Relaxed point defects in RuMg8Tl3F27N6H24 (P1)

Each is one defect in a periodic cell, named by the atoms that it adds and removes. Nearby atoms may have rearranged, and its site needn't be the most stable one. Unless it was free, the lattice is the bulk crystal's, which may come from another functional.

Ru in place of one N atom (F27H24Mg8N5Ru2Tl3, charge +1), loosely relaxed in r2SCAN:
69
Lattice="3.6363 2.3782 7.9669 9.0947 0.0415 -0.0144 3.6762 8.3855 -0.0367" pbc="T T T"
Ru 9.099 0.107 -0.01
F 1.987 4.246 0.01
Ru 8.12 4.282 0.196
H 3.07 2.238 0.479
F 5.557 7.612 0.471
H 9.196 3.203 0.685
F 5.402 2.586 0.853
F 11.847 6.792 0.88
Mg 7.343 7.004 0.874
H 2.248 0.948 1.145
F 9.129 5.97 1.138
N 2.729 1.827 1.353
H 8.479 3.269 1.374
F 6.725 5.031 1.566
H 2.072 2.468 1.817
Mg 11.04 5.165 1.792
F 9.119 1.092 1.86
H 3.519 1.667 1.983
Tl 10.168 8.696 2.099
F 3.768 4.43 2.179
H 4.067 6.88 2.205
Mg 5.494 3.568 2.598
F 7.273 7.798 2.636
F 10.15 3.62 2.736
H 5.485 7.456 2.891
H 8.565 5.763 3.034
F 7.294 2.826 3.139
N 4.58 7.015 3.081
F 4.585 1.988 3.507
H 4.74 6.106 3.54
F 10.999 6.229 3.47
Mg 9.128 2.027 3.596
H 7.813 4.439 3.713
H 13.115 7.682 3.664
N 8.155 5.391 3.889
F 10.939 1.258 4.051
H 7.384 5.993 4.197
F 5.431 4.697 4.36
F 11.932 8.742 4.425
Mg 7.326 8.768 4.387
H 8.868 5.378 4.633
F 9.12 8.026 4.789
H 5.806 2.084 4.851
Tl 11.883 3.801 4.905
Mg 10.852 7.231 5.143
F 8.992 2.992 5.317
F 6.379 7.173 5.253
H 7.269 2.539 5.551
N 6.305 2.235 5.734
H 14.136 9.4 5.686
F 9.851 5.596 5.917
F 7.358 9.76 6.103
Mg 5.527 5.631 6.214
F 12.687 6.49 6.202
H 9.987 9.745 6.218
H 5.8 2.944 6.284
H 13.413 8.141 6.496
N 13.757 9.098 6.593
F 7.263 4.824 6.654
H 12.994 9.721 6.877
Mg 9.004 4.008 7.038
F 4.666 4.045 7.057
F 10.936 8.243 7.054
H 14.489 9.126 7.309
H 10.631 5.79 7.435
F 10.83 3.297 7.456
Tl 8.134 7.421 7.47
F 8.198 2.403 7.908
H 11.22 5.178 7.872

Ru in place of one N atom (F27H24Mg8N5Ru2Tl3, charge +3), loosely relaxed in r2SCAN:
69
Lattice="3.6363 2.3782 7.9669 9.0947 0.0415 -0.0144 3.6762 8.3855 -0.0367" pbc="T T T"
F 10.804 4.297 0.024
N 8.211 3.319 0.221
H 7.347 3.844 0.343
H 9.042 3.922 0.273
H 3.062 2.125 0.423
F 5.518 7.629 0.445
Mg 7.273 6.826 0.619
F 5.464 2.585 0.819
H 8.296 2.573 0.925
F 11.689 6.786 0.874
H 2.227 0.852 1.093
N 2.686 1.747 1.302
F 6.27 5.198 1.571
F 8.838 5.739 1.611
H 2.008 2.405 1.711
F 8.973 1.155 1.765
Mg 10.904 5.14 1.854
H 3.448 1.61 1.967
H 3.95 6.951 2.109
Tl 10.105 8.577 2.061
F 3.62 4.363 2.235
Mg 5.286 3.445 2.523
F 10.108 3.542 2.649
F 7.29 7.343 2.742
H 5.437 7.246 2.822
F 7.403 3.218 2.968
N 4.454 7.039 2.997
Ru 7.522 5.266 3.137
F 4.585 1.839 3.492
Mg 9.168 2.077 3.536
H 4.368 6.171 3.524
F 10.93 6.215 3.529
H 13.133 7.854 3.513
H 8.951 5.396 3.944
F 5.517 9.523 3.961
F 5.793 4.693 4.139
F 11.885 8.911 4.301
H 8.441 4.778 4.432
Mg 7.269 8.703 4.415
H 7.363 6.069 4.49
H 5.793 2.013 4.848
Tl 11.815 3.733 4.859
F 9.092 7.691 4.939
Mg 11.202 7.305 5.156
F 8.998 3.109 5.256
F 6.451 7.106 5.299
H 7.233 2.663 5.444
H 9.238 6.658 5.518
N 6.346 2.205 5.689
F 12.857 6.422 5.663
H 14.091 9.35 5.654
F 9.787 5.822 6.041
F 7.361 9.718 6.074
H 10.232 9.703 6.122
H 5.791 2.812 6.307
Mg 5.498 5.626 6.267
H 13.368 8.072 6.44
N 13.697 9.036 6.549
F 7.238 4.82 6.691
H 12.925 9.655 6.818
F 10.972 8.205 6.922
F 4.613 3.987 6.967
Mg 8.983 3.978 7.071
H 11.845 5.254 7.273
H 14.413 9.07 7.28
F 10.81 3.269 7.378
Tl 7.978 7.487 7.623
Ru 12.676 2.447 7.907
F 11.881 10.718 7.899

Ru in place of one N atom (F27H24Mg8N5Ru2Tl3, charge -1), loosely relaxed in r2SCAN:
69
Lattice="3.6363 2.3782 7.9669 9.0947 0.0415 -0.0144 3.6762 8.3855 -0.0367" pbc="T T T"
F 4.457 0.086 0.013
Ru 3.681 8.364 -0.021
H 9.039 4.043 0.095
H 3.04 2.188 0.343
N 8.222 3.492 0.373
F 5.578 7.58 0.483
Mg 7.411 6.789 0.799
F 5.462 2.627 0.853
H 8.517 2.654 0.89
H 7.612 4.066 0.971
H 2.373 0.862 1.106
N 2.736 1.81 1.246
F 12.085 6.761 1.179
F 9.1 5.935 1.454
F 9.059 1.169 1.743
H 2.016 2.401 1.677
F 6.442 5.159 1.705
Mg 10.963 5.176 1.797
H 3.534 1.77 1.881
Tl 10.137 8.577 2.079
F 3.672 4.307 2.227
H 3.999 6.899 2.394
Mg 5.502 3.593 2.607
F 10.054 3.564 2.601
F 7.33 7.722 2.584
H 5.565 7.341 2.841
F 7.313 2.844 3.091
H 8.585 5.726 3.066
N 4.67 6.977 3.18
F 4.646 1.952 3.489
F 10.915 6.132 3.529
F 1.954 1.163 3.621
Mg 9.155 1.975 3.584
H 4.813 6.049 3.59
H 7.858 4.425 3.812
H 13.383 7.652 3.874
N 8.199 5.381 3.955
H 7.437 5.986 4.258
Mg 7.357 8.76 4.274
F 11.821 8.762 4.26
F 5.493 4.585 4.37
H 8.925 5.384 4.679
F 9.131 7.936 4.753
H 5.901 1.969 4.857
Tl 11.788 3.69 4.894
F 8.944 3.118 5.245
F 6.37 7.18 5.244
Mg 10.97 7.186 5.215
H 7.312 2.579 5.528
F 12.639 6.087 5.611
H 14.112 9.839 5.599
N 6.399 2.15 5.732
Mg 5.416 5.56 6.134
F 9.963 5.595 6.148
F 7.462 9.608 6.119
H 10.231 9.65 6.194
H 5.833 2.78 6.311
H 12.961 7.992 6.491
F 7.237 4.833 6.64
Ru 14.333 8.679 6.569
H 13.103 9.529 6.856
F 4.64 3.956 7.014
F 10.78 8.177 7.011
Mg 9.052 3.967 7.077
F 10.924 3.44 7.505
H 11.336 5.58 7.509
Tl 8.249 7.376 7.556
H 14.03 9.545 7.826
F 5.485 6.601 7.921

Ru in place of one N atom (F27H24Mg8N5Ru2Tl3, charge -3), loosely relaxed in r2SCAN:
69
Lattice="3.6363 2.3782 7.9669 9.0947 0.0415 -0.0144 3.6762 8.3855 -0.0367" pbc="T T T"
H 11.659 7.313 0.018
H 8.957 4.065 0.079
F 10.835 4.246 0.12
H 2.963 2.212 0.321
N 8.14 3.509 0.345
F 5.534 7.617 0.356
Mg 7.4 6.806 0.701
F 5.439 2.624 0.825
H 8.444 2.654 0.831
H 2.372 0.826 1.014
H 7.537 4.07 0.961
N 2.71 1.775 1.211
F 8.988 5.833 1.527
F 8.972 1.121 1.604
H 1.974 2.308 1.677
F 6.381 5.169 1.71
H 3.525 1.741 1.824
F 11.959 6.494 1.764
Tl 10.2 8.402 1.777
Mg 10.84 5.012 1.985
F 3.59 4.107 2.278
F 7.303 7.732 2.473
F 9.927 3.422 2.608
Mg 5.465 3.557 2.559
H 12.984 6.921 2.669
H 5.515 7.397 2.81
H 8.378 5.691 3.038
F 7.279 2.826 3.056
F 4.67 1.896 3.347
N 4.729 6.984 3.315
Mg 9.09 1.875 3.537
F 1.901 1.117 3.594
H 4.993 6.038 3.617
F 10.688 5.901 3.739
H 7.759 4.402 3.891
N 8.122 5.353 3.979
H 13.618 7.602 4.128
F 11.749 8.714 4.187
Mg 7.391 8.76 4.18
F 5.485 4.593 4.342
H 7.437 5.975 4.41
H 8.964 5.362 4.557
F 9.135 7.929 4.653
H 5.954 2.008 4.798
Tl 11.795 3.604 4.924
F 8.931 3.097 5.208
F 6.539 7.208 5.179
Mg 10.892 7.175 5.234
H 7.393 2.571 5.474
F 12.532 6.012 5.614
N 6.444 2.219 5.668
F 7.732 9.825 5.795
H 14.239 9.902 5.793
H 13.195 7.968 6.047
H 5.907 2.921 6.197
F 9.877 5.674 6.2
Mg 5.372 5.776 6.154
H 10.198 9.739 6.175
F 7.237 4.983 6.608
Ru 14.438 8.686 6.766
Mg 8.969 4.075 7.028
F 4.869 4.151 7.025
F 10.786 8.219 6.963
F 10.83 3.56 7.371
H 11.235 5.621 7.483
Tl 7.98 7.669 7.64
H 13.307 9.392 7.605
Ru 3.583 2.429 7.658
F 7.987 2.554 7.894

Ru in place of one N atom (F27H24Mg8N5Ru2Tl3, charge -2, atomic moments summing to 0.9 μB), loosely relaxed in r2SCAN:
69
Lattice="3.6363 2.3782 7.9669 9.0947 0.0415 -0.0144 3.6762 8.3855 -0.0367" pbc="T T T"
H 8.984 3.978 0.045
F 10.819 4.279 0.001
H 11.585 7.365 0.056
H 2.989 2.174 0.344
F 5.514 7.567 0.34
N 8.152 3.471 0.357
Mg 7.391 6.799 0.725
F 5.426 2.629 0.806
H 8.432 2.596 0.819
H 2.347 0.803 1.015
H 7.624 4.058 1.013
N 2.695 1.745 1.223
F 8.976 5.819 1.538
F 8.956 1.074 1.608
H 1.953 2.293 1.664
F 6.352 5.154 1.681
F 11.924 6.454 1.672
H 3.49 1.702 1.864
Tl 10.17 8.432 1.9
Mg 10.823 4.988 1.971
F 3.585 4.091 2.244
F 7.277 7.721 2.499
F 9.933 3.403 2.585
Mg 5.455 3.533 2.556
H 3.889 6.831 2.557
H 5.502 7.381 2.729
H 8.352 5.686 3.036
F 7.27 2.815 3.054
N 4.705 6.967 3.213
F 4.656 1.876 3.343
Mg 9.077 1.883 3.518
H 4.978 6.043 3.562
F 1.878 1.131 3.687
F 10.741 5.89 3.751
H 7.744 4.412 3.923
N 8.127 5.358 3.987
H 13.538 7.604 3.984
Mg 7.366 8.748 4.199
F 11.747 8.702 4.181
F 5.476 4.582 4.339
H 7.467 5.992 4.436
H 8.991 5.358 4.532
F 9.11 7.888 4.684
H 5.957 1.978 4.801
Tl 11.839 3.665 4.916
F 8.959 3.078 5.197
F 6.431 7.211 5.243
Mg 10.91 7.175 5.233
H 7.398 2.549 5.47
N 6.456 2.184 5.668
F 12.709 6.298 5.682
F 7.722 9.807 5.79
H 14.329 9.968 5.911
H 13.061 8.782 6.012
Mg 5.461 5.648 6.106
H 5.912 2.866 6.214
F 9.922 5.673 6.211
H 10.227 9.703 6.17
F 7.269 4.934 6.597
Ru 14.401 8.729 6.843
Mg 8.992 4.028 7.023
F 4.864 4.108 7.016
F 10.787 8.193 6.98
F 10.839 3.563 7.381
H 11.183 5.627 7.527
Ru 3.549 2.399 7.631
Tl 8.118 7.575 7.611
H 13.357 9.411 7.744
F 8.009 2.514 7.907

Ru in place of one Tl atom (F27H24Mg8N6Ru2Tl2, charge +1, atomic moments summing to 1.9 μB), loosely relaxed in r2SCAN:
69
Lattice="3.6363 2.3782 7.9669 9.0947 0.0415 -0.0144 3.6762 8.3855 -0.0367" pbc="T T T"
F 10.877 4.238 -0.006
H 9.149 3.963 0.207
F 8.776 8.149 0.235
H 3.002 2.153 0.428
N 8.244 3.525 0.415
F 5.092 7.741 0.503
H 7.601 4.18 0.875
F 5.931 2.058 0.988
Mg 7.464 6.663 0.982
H 2.307 0.804 1.146
H 8.394 2.755 1.067
Ru 10.64 8.557 1.128
F 11.565 6.678 1.187
N 2.726 1.725 1.322
F 9.108 5.834 1.49
F 6.396 5.109 1.678
H 2.031 2.326 1.788
F 8.805 1.116 1.888
H 3.536 1.638 1.948
Mg 10.879 5.033 1.89
F 3.738 4.247 2.066
H 3.941 6.751 2.27
F 10.025 3.434 2.643
F 7.171 7.76 2.555
Mg 5.55 3.546 2.674
H 5.394 7.399 2.81
H 8.602 5.765 3.132
N 4.512 6.961 3.092
F 7.328 2.914 3.22
F 4.597 1.933 3.452
H 4.733 6.091 3.592
F 10.901 6.073 3.628
Mg 9.049 2.028 3.698
H 13.072 7.638 3.683
H 7.846 4.485 3.886
N 8.186 5.445 4.016
F 14.564 9.596 3.963
H 7.413 6.06 4.293
Mg 7.317 8.759 4.289
F 5.481 4.669 4.376
F 11.87 8.783 4.398
Tl 11.983 3.862 4.594
H 8.906 5.5 4.741
F 9.068 8.078 4.842
H 5.902 1.865 4.879
Mg 10.858 7.281 5.207
F 6.414 7.198 5.253
F 8.978 3.015 5.419
H 7.235 2.636 5.526
N 6.342 2.183 5.749
H 14.157 9.25 5.662
F 12.714 6.464 5.759
F 7.126 9.942 6.143
H 5.727 2.855 6.229
Mg 5.502 5.668 6.159
F 9.845 5.869 6.217
H 13.223 7.98 6.225
H 10.207 9.743 6.298
N 13.696 8.86 6.493
F 7.306 4.848 6.789
F 11.031 3.824 6.888
H 13.009 9.519 6.863
F 4.749 4.031 6.96
Mg 9.122 4.196 6.969
F 10.891 8.376 7.106
H 14.381 8.642 7.217
H 11.464 5.557 7.516
Tl 8.15 7.583 7.502
Ru 12.443 2.74 7.857

H in place of one N atom (F27H25Mg8N5RuTl3, charge +2), loosely relaxed in r2SCAN:
69
Lattice="3.6363 2.3782 7.9669 9.0947 0.0415 -0.0144 3.6762 8.3855 -0.0367" pbc="T T T"
Ru 9.006 0.056 -0.014
F 10.818 4.265 -0.027
F 8.237 8.259 -0.013
H 9.118 3.856 0.199
H 3.015 2.187 0.41
N 8.224 3.384 0.4
F 5.489 7.61 0.456
F 5.495 2.637 0.844
H 7.543 4.021 0.829
F 11.713 6.739 0.872
Mg 7.217 6.797 0.864
H 8.424 2.577 1.01
H 2.31 0.86 1.137
N 2.714 1.788 1.306
H 2.014 2.404 1.738
F 6.381 5.181 1.677
F 9.024 1.168 1.829
F 8.949 5.863 1.824
H 3.521 1.716 1.928
Mg 10.983 5.133 1.858
Tl 10.133 8.619 2.109
F 3.645 4.381 2.163
H 4.056 6.868 2.171
Mg 5.386 3.707 2.568
F 7.271 7.804 2.609
F 10.095 3.559 2.683
H 8.61 5.687 2.831
H 5.492 7.416 2.839
N 4.565 7.023 3.044
F 7.445 3.297 3.24
F 4.692 2.046 3.472
H 4.672 6.132 3.543
F 10.994 6.227 3.531
Mg 9.285 2.019 3.633
H 7.763 4.188 3.564
H 13.118 7.723 3.601
H 8.231 5.408 3.883
F 5.599 9.528 4.032
Mg 7.467 8.868 4.281
F 5.416 4.655 4.374
F 11.941 8.887 4.352
H 7.265 6.255 4.478
F 9.186 8.024 4.762
H 5.836 2.049 4.909
Tl 11.909 3.765 4.885
H 9.139 5.468 4.943
F 6.694 6.863 5.003
Mg 11.018 7.355 5.168
F 9.006 3.02 5.336
H 7.277 2.601 5.576
F 12.776 6.487 5.734
H 14.149 9.347 5.75
N 6.359 2.187 5.779
F 9.687 5.572 5.765
F 7.331 9.669 6.1
Mg 5.406 5.496 6.215
H 10.178 9.671 6.21
H 5.811 2.805 6.388
H 13.316 8.052 6.417
N 13.698 8.989 6.6
F 7.217 4.787 6.699
H 12.937 9.618 6.882
F 10.916 8.17 7.035
F 4.572 3.974 7.074
Mg 8.937 3.886 7.156
F 10.793 3.306 7.418
H 14.392 8.951 7.357
H 11.485 5.39 7.497
Tl 8.179 7.462 7.557

H in place of one Mg atom (F27H25Mg7N6RuTl3, charge -1), loosely relaxed in r2SCAN:
69
Lattice="3.6363 2.3782 7.9669 9.0947 0.0415 -0.0144 3.6762 8.3855 -0.0367" pbc="T T T"
Ru 9.08 0.066 0.036
F 10.828 4.221 -0.001
H 9.091 3.871 0.164
N 8.185 3.434 0.379
H 3.132 2.199 0.631
F 5.607 7.661 0.578
F 5.508 2.667 0.797
F 11.791 6.746 0.84
Mg 7.372 6.761 0.778
H 8.371 2.568 0.897
H 7.615 4.068 0.952
H 2.382 0.864 1.28
F 9.113 5.999 1.323
N 2.752 1.797 1.495
F 6.465 5.243 1.698
F 9.04 1.204 1.839
H 1.988 2.389 1.844
Mg 10.929 5.187 1.787
Tl 10.152 8.715 2.048
F 3.663 4.432 2.113
H 3.486 1.746 2.225
H 4.399 6.986 2.207
Mg 5.459 3.716 2.524
F 9.99 3.64 2.645
F 7.548 7.752 2.759
F 7.265 2.937 3.079
H 8.486 5.729 3.099
N 4.686 7.096 3.182
H 5.588 7.578 3.243
F 4.696 2.142 3.375
F 10.982 6.197 3.479
Mg 8.997 2.109 3.592
H 4.772 6.176 3.636
H 13.087 7.713 3.663
H 8.221 7.846 3.661
H 7.74 4.443 3.821
F 10.69 1.35 4.038
N 8.148 5.367 3.995
F 11.789 8.787 4.349
F 5.385 4.636 4.361
H 7.438 5.999 4.421
F 9.067 7.849 4.518
H 8.942 5.282 4.636
H 5.648 2.001 4.819
Tl 11.908 3.497 4.818
Mg 10.935 7.153 5.186
F 8.882 3.042 5.339
F 6.386 6.933 5.338
H 7.087 2.628 5.481
H 14.129 9.269 5.559
N 6.202 2.151 5.683
F 12.719 6.456 5.764
F 9.994 5.583 6.102
H 10.098 9.637 6.09
Mg 5.42 5.54 6.201
F 7.34 9.775 6.244
H 5.65 2.722 6.332
H 13.34 8.039 6.38
N 13.73 8.983 6.479
F 7.204 4.745 6.757
H 12.996 9.634 6.774
F 10.85 8.227 6.933
F 4.592 4.022 7.109
Mg 9.014 4.015 7.073
Tl 8.069 7.496 7.236
H 14.467 8.987 7.189
F 10.817 3.226 7.423
H 11.312 5.601 7.483
F 11.88 10.722 7.906

H in place of one Ru atom (F27H25Mg8N6Tl3, charge -1), loosely relaxed in r2SCAN:
69
Lattice="3.6363 2.3782 7.9669 9.0947 0.0415 -0.0144 3.6762 8.3855 -0.0367" pbc="T T T"
F 10.869 4.225 -0.003
H 9.161 3.721 0.163
F 5.404 7.515 0.172
H 2.921 2.154 0.396
N 8.289 3.265 0.462
Mg 7.31 6.767 0.829
F 5.411 2.606 0.917
H 1.901 0.978 0.963
H 8.539 2.403 0.986
H 7.745 3.907 1.047
F 11.78 6.622 0.955
N 2.552 1.718 1.246
F 9.079 5.985 1.39
F 6.41 5.175 1.691
H 3.314 1.326 1.8
H 2.029 2.409 1.8
Mg 10.918 5.139 1.87
F 9.077 1.156 1.979
Tl 10.319 8.612 1.982
H 3.94 6.944 2.105
F 3.638 4.308 2.232
F 7.179 7.83 2.567
Mg 5.443 3.607 2.657
F 10.06 3.581 2.712
H 5.403 7.486 2.763
N 4.492 7.063 2.973
H 8.566 5.812 3.06
F 7.284 2.93 3.163
H 4.652 6.157 3.427
F 4.607 1.969 3.578
F 10.966 6.183 3.59
H 13.065 7.725 3.59
Mg 9.132 2.068 3.661
H 7.828 4.501 3.779
N 8.217 5.438 3.952
F 14.669 9.66 4.142
F 5.449 4.75 4.311
H 7.487 6.052 4.328
Mg 7.396 8.759 4.384
F 11.925 8.829 4.454
H 8.986 5.393 4.628
F 9.154 7.982 4.797
H 5.889 2.021 4.859
Tl 11.932 3.766 5.151
F 6.451 7.211 5.247
F 9.003 3.078 5.341
Mg 10.946 7.252 5.282
H 7.288 2.709 5.472
N 6.39 2.281 5.715
F 12.778 6.544 5.767
H 14.155 9.39 5.838
Mg 5.485 5.693 6.114
F 10.016 5.628 6.183
H 10.265 9.822 6.222
H 5.803 2.954 6.252
F 7.611 9.704 6.324
F 7.284 4.875 6.649
H 13.361 8.146 6.602
N 13.764 9.079 6.735
F 4.742 4.093 6.873
F 10.927 8.241 7.031
H 13.026 9.727 7.03
Mg 9.008 4.035 7.11
H 8.264 9.852 7.24
F 10.715 3.293 7.482
H 14.501 9.067 7.462
H 11.365 5.385 7.614
Tl 8.157 7.274 7.602
F 11.791 10.755 7.91

Tl in place of one F atom (F26H24Mg8N6RuTl4, charge +2), loosely relaxed in r2SCAN:
69
Lattice="3.6363 2.3782 7.9669 9.0947 0.0415 -0.0144 3.6762 8.3855 -0.0367" pbc="T T T"
Ru 3.837 8.303 0.024
H 9.141 3.791 0.211
H 2.774 2.351 0.483
N 8.217 3.422 0.477
F 5.691 7.615 0.514
F 5.479 2.55 0.887
F 11.921 6.679 0.863
Mg 7.399 6.752 0.877
H 8.367 2.523 0.951
H 2.469 0.841 1.144
H 7.743 4.078 1.113
F 9.16 6.025 1.336
N 2.709 1.817 1.354
F 6.494 5.156 1.725
Mg 10.892 5.169 1.696
F 9.166 1.08 1.832
H 3.583 1.851 1.888
H 1.96 2.258 1.9
F 3.689 4.34 2.122
H 4.069 6.785 2.218
Tl 10.13 8.539 2.197
Mg 5.595 3.598 2.564
F 7.315 7.826 2.602
F 10.069 3.583 2.664
H 5.502 7.495 2.738
N 4.636 7.03 3.034
F 7.341 2.858 3.146
H 8.601 5.84 3.132
F 4.59 2.017 3.494
H 4.909 6.175 3.53
F 10.991 6.168 3.484
Mg 9.099 2.031 3.589
H 13.177 7.687 3.628
H 7.826 4.497 3.744
N 8.199 5.424 3.977
F 10.917 1.337 4.2
Tl 12.088 4.045 4.3
F 5.399 4.656 4.312
H 7.452 6.031 4.34
Mg 7.336 8.734 4.36
F 11.922 8.784 4.38
H 8.927 5.332 4.69
F 9.144 7.938 4.757
H 5.783 1.97 4.883
F 6.347 7.181 5.213
Mg 10.915 7.246 5.223
F 8.983 3.063 5.402
H 7.227 2.572 5.458
N 6.325 2.175 5.727
F 12.644 6.372 5.727
H 13.958 9.045 5.651
Mg 5.368 5.665 6.113
F 7.505 9.632 6.147
H 10.167 9.697 6.22
H 5.795 2.849 6.297
F 9.936 5.443 6.267
H 13.1 7.892 6.468
F 7.044 4.913 6.586
N 13.575 8.796 6.579
Tl 10.961 3.122 6.655
H 12.875 9.475 6.908
F 10.907 8.188 7.014
F 4.663 3.963 7.062
Mg 8.568 4.148 7.198
H 14.328 8.688 7.264
Tl 8.262 7.428 7.459
H 11.259 5.71 7.615
F 14.452 6.596 7.92
F 11.92 10.746 7.874

Tl in place of one F atom (F26H24Mg8N6RuTl4, charge -2), loosely relaxed in r2SCAN:
69
Lattice="3.6363 2.3782 7.9669 9.0947 0.0415 -0.0144 3.6762 8.3855 -0.0367" pbc="T T T"
F 10.741 4.046 0.001
H 9.116 3.787 0.157
F 5.837 7.593 0.336
H 2.989 2.325 0.401
N 8.172 3.459 0.421
F 11.617 6.264 0.561
H 2.622 0.722 0.769
F 5.521 2.655 0.753
Mg 7.46 6.787 0.826
H 8.307 2.598 0.967
H 7.68 4.151 1.003
N 2.809 1.669 1.161
Ru 12.468 8.068 1.271
F 9.112 5.923 1.359
H 1.932 1.925 1.637
F 6.49 5.165 1.707
H 3.6 1.652 1.809
Mg 10.883 5.054 1.805
F 9.458 1.553 1.883
F 3.701 4.354 2.025
Tl 10.086 8.557 2.173
H 3.939 6.73 2.436
Mg 5.491 3.595 2.517
F 7.129 7.693 2.618
F 9.951 3.728 2.838
H 5.563 7.231 2.857
F 7.276 2.881 3.084
H 8.555 5.841 3.074
N 4.663 6.89 3.23
F 4.482 2.095 3.447
F 10.919 6.176 3.538
Mg 9.054 2.089 3.657
H 4.829 5.977 3.68
H 7.821 4.527 3.783
H 13.365 7.602 3.874
N 8.196 5.465 3.956
F 14.552 9.632 4.024
Mg 7.363 8.76 4.241
F 5.559 4.628 4.304
H 7.462 6.073 4.333
F 11.898 8.855 4.486
Tl 11.946 3.912 4.601
H 8.964 5.425 4.631
H 5.782 1.944 4.852
F 9.112 7.952 4.866
F 6.393 7.162 5.233
Mg 10.915 7.261 5.226
F 8.806 3.114 5.286
H 7.125 2.662 5.541
N 6.216 2.228 5.733
F 12.729 6.475 5.713
H 14.123 9.196 5.657
F 7.348 9.648 5.905
Mg 5.474 5.653 6.124
F 9.962 5.702 6.112
H 5.576 2.892 6.22
H 13.165 8.016 6.332
H 10.035 9.803 6.298
N 13.635 8.908 6.518
F 7.229 4.936 6.604
F 4.653 4.087 6.803
H 12.925 9.606 6.778
Mg 8.92 4.147 6.975
F 11.016 8.177 7.022
Tl 11.447 3.003 7.246
H 14.306 8.777 7.302
Tl 8.246 7.732 7.484
H 11.238 5.682 7.552
F 8.3 2.371 7.803

Tl in place of one F atom (F26H24Mg8N6RuTl4, charge +1, atomic moments summing to 0.9 μB), loosely relaxed in r2SCAN:
69
Lattice="3.6363 2.3782 7.9669 9.0947 0.0415 -0.0144 3.6762 8.3855 -0.0367" pbc="T T T"
Ru 3.869 8.275 0.067
H 9.167 3.841 0.23
H 2.789 2.334 0.485
N 8.245 3.459 0.493
F 5.852 7.566 0.489
F 5.424 2.586 0.825
H 8.406 2.547 0.937
Mg 7.475 6.729 0.873
F 11.897 6.65 0.921
H 2.522 0.785 1.077
H 7.765 4.084 1.156
N 2.713 1.766 1.332
F 9.201 6.001 1.356
F 6.515 5.137 1.737
Mg 10.932 5.128 1.745
F 9.188 1.081 1.89
H 3.567 1.821 1.894
H 1.929 2.148 1.872
F 3.677 4.306 2.142
H 4.058 6.777 2.21
Tl 10.149 8.529 2.241
Mg 5.541 3.592 2.553
F 7.356 7.794 2.619
F 10.05 3.569 2.667
H 5.516 7.443 2.714
N 4.642 7.002 3.022
F 7.292 2.823 3.086
H 8.584 5.816 3.108
F 4.582 1.987 3.469
H 4.886 6.137 3.519
F 10.983 6.157 3.503
Mg 9.073 2.037 3.612
H 13.206 7.676 3.618
H 7.828 4.485 3.77
N 8.185 5.426 3.965
F 10.909 1.3 4.138
F 5.394 4.641 4.315
H 7.425 6.03 4.303
Tl 12.012 3.929 4.439
Mg 7.325 8.73 4.36
F 11.908 8.764 4.381
H 8.916 5.386 4.682
F 9.146 7.976 4.747
H 5.754 1.936 4.894
F 6.332 7.174 5.197
Mg 10.898 7.218 5.238
F 8.82 3.078 5.305
H 7.197 2.564 5.458
H 14.021 9.124 5.638
N 6.291 2.169 5.734
F 12.657 6.395 5.735
Mg 5.349 5.659 6.109
F 7.457 9.635 6.114
F 9.904 5.649 6.167
H 5.747 2.848 6.287
H 10.135 9.709 6.252
H 13.156 7.936 6.413
N 13.616 8.845 6.548
F 7.034 4.966 6.583
H 12.898 9.513 6.86
Tl 10.924 3.231 6.987
F 10.969 8.173 7.021
F 4.685 3.99 7.067
Mg 8.559 4.149 7.085
H 14.353 8.744 7.252
Tl 8.272 7.487 7.478
H 11.283 5.783 7.629
F 14.447 6.609 7.927
F 11.934 10.749 7.865

Tl in place of one F atom (F26H24Mg8N6RuTl4, charge -1, atomic moments summing to 0.9 μB), loosely relaxed in r2SCAN:
69
Lattice="3.6363 2.3782 7.9669 9.0947 0.0415 -0.0144 3.6762 8.3855 -0.0367" pbc="T T T"
F 10.726 4.06 -0.012
H 9.101 3.82 0.134
H 2.957 2.346 0.415
N 8.167 3.48 0.415
F 11.652 6.248 0.539
F 5.702 7.6 0.455
H 2.595 0.758 0.829
F 5.544 2.597 0.779
Mg 7.4 6.791 0.817
H 8.332 2.637 0.981
H 7.668 4.173 0.99
N 2.762 1.714 1.191
Ru 12.507 8.036 1.243
F 9.105 5.979 1.349
H 1.874 1.982 1.639
F 6.48 5.172 1.708
Mg 10.871 5.049 1.776
F 9.397 1.548 1.9
H 3.532 1.726 1.862
F 3.707 4.328 2.014
Tl 10.094 8.561 2.191
H 4.059 6.672 2.432
Mg 5.502 3.592 2.516
F 7.257 7.758 2.595
F 9.951 3.728 2.827
H 5.622 7.266 2.852
H 8.539 5.801 3.049
F 7.266 2.852 3.093
N 4.747 6.881 3.229
F 4.558 1.992 3.395
F 10.949 6.2 3.484
Mg 9.063 2.107 3.68
H 4.957 5.979 3.686
H 7.804 4.509 3.796
N 8.196 5.444 3.946
H 13.402 7.577 3.86
F 14.563 9.638 4.032
F 5.545 4.606 4.313
H 7.478 6.066 4.333
Mg 7.325 8.757 4.281
F 11.9 8.837 4.429
Tl 11.954 3.934 4.519
H 8.976 5.402 4.607
F 9.134 7.983 4.747
H 5.763 1.963 4.882
F 6.406 7.162 5.24
Mg 10.917 7.258 5.201
F 8.815 3.093 5.324
H 7.122 2.651 5.567
F 12.723 6.475 5.698
H 14.079 9.21 5.657
N 6.211 2.223 5.762
F 7.363 9.66 5.936
Mg 5.461 5.645 6.129
F 9.966 5.69 6.095
H 5.58 2.883 6.265
H 13.147 8.015 6.338
H 10.032 9.772 6.293
N 13.61 8.911 6.524
F 7.22 4.929 6.623
F 4.631 4.077 6.827
H 12.902 9.6 6.804
Mg 8.916 4.137 6.987
F 10.964 8.222 6.999
Tl 11.446 3.022 7.196
H 14.299 8.774 7.29
Tl 8.253 7.627 7.435
H 11.23 5.676 7.553
F 8.271 2.385 7.878
